Relaxed structures from a DFT study of the aqueous cleavage of the Ga-O bond of Ga(OH)2(H2O)-OSn(OH)3 (a cluster model of an oxide of In, Ga, Zn or Sn, such as IGZO or ITO) by HF; 3 further explicit waters

They can include metastable forms and fragments. Learned potentials proposed many of the starting structures.

The reactants' complex (1 F, 1 Ga, 14 H, 10 O and 1 Sn atoms, singlet), relaxed in B3LYP-D4 in a continuum of water:
27
pbc="F F F"
O 2.101 0.64 -3.092
Sn 0.884 0.829 -1.531
O -0.867 1.79 -1.653
O 1.962 2.224 -0.556
O 0.933 -0.491 0.057
Ga -0.389 -1.722 0.726
O -1.277 -2.248 -0.81
O 0.334 -2.913 1.892
O -1.572 -0.619 1.709
F -0.46 0.808 3.262
O -0.208 -0.76 -2.562
O 1.798 0.939 2.056
O -2.873 0.777 -0.103
H 2.883 1.205 -2.972
H -0.761 2.703 -1.336
H 1.972 2.04 0.404
H -1.216 -3.2 -0.979
H 0.99 -3.486 1.466
H -1.081 0.04 2.428
H -2.115 -0.048 1.081
H 1.365 -0.021 0.845
H 0.355 -1.279 -3.162
H -0.682 -1.43 -1.935
H 2.51 0.6 2.618
H 0.96 0.923 2.61
H -3.384 1.536 0.217
H -2.163 1.162 -0.68

The products' complex (1 F, 1 Ga, 14 H, 10 O and 1 Sn atoms, singlet), relaxed in B3LYP-D4 in a continuum of water:
27
pbc="F F F"
O -0.56 -1.612 0.188
Sn 1.367 -1.251 0.689
O 2.766 -2.379 -0.182
O 1.228 -2.166 2.488
O 1.823 0.445 1.661
Ga -1.522 1.812 -0.755
O 1.527 -0.075 -1.184
O 0.273 2.197 -0.933
O -1.819 0.605 0.721
F -2.503 3.258 -0.259
O -0.465 -1.152 -2.607
O -2.059 0.991 -2.305
O -0.451 1.43 2.762
H -0.656 -1.658 -0.789
H 3.02 -3.105 0.412
H 0.791 -3.028 2.402
H 1.107 0.844 -1.074
H 0.613 2.728 -0.196
H -1.362 0.928 1.573
H -1.403 -0.304 0.529
H -0.63 0.977 3.6
H -3.001 0.758 -2.296
H -1.104 -0.388 -2.621
H -0.513 -1.582 -3.473
H 0.958 -0.506 -1.88
H 0.43 1.087 2.455
H 2.145 1.145 1.071

An intermediate (1 F, 1 Ga, 14 H, 10 O and 1 Sn atoms, singlet), relaxed in B3LYP-D4 in a continuum of water:
27
pbc="F F F"
O 0.49 -0.423 3.34
Sn -0.575 0.092 1.694
O -2.387 -0.588 2.308
O -0.304 -1.958 0.909
O -1.378 0.472 -0.273
Ga -0.95 -0.142 -2.01
O -0.104 -1.76 -1.667
O 0.044 1.183 -2.804
O 1.343 0.415 0.777
F -2.516 -0.437 -2.886
O -0.785 2.085 1.988
O 2.417 -1.46 -0.734
O 1.494 2.405 -0.911
H -0.108 -0.791 4.01
H -2.821 0.08 2.862
H -0.26 -2.023 -0.102
H -0.389 -2.488 -2.24
H 0.505 0.888 -3.604
H 1.381 1.223 0.167
H 1.77 -0.334 0.253
H 0.974 2.021 -1.67
H -1.012 -2.558 1.2
H -0.533 2.32 2.895
H 3.032 -1.049 -1.361
H 1.592 -1.638 -1.249
H -1.914 1.282 -0.27
H 0.992 3.183 -0.622
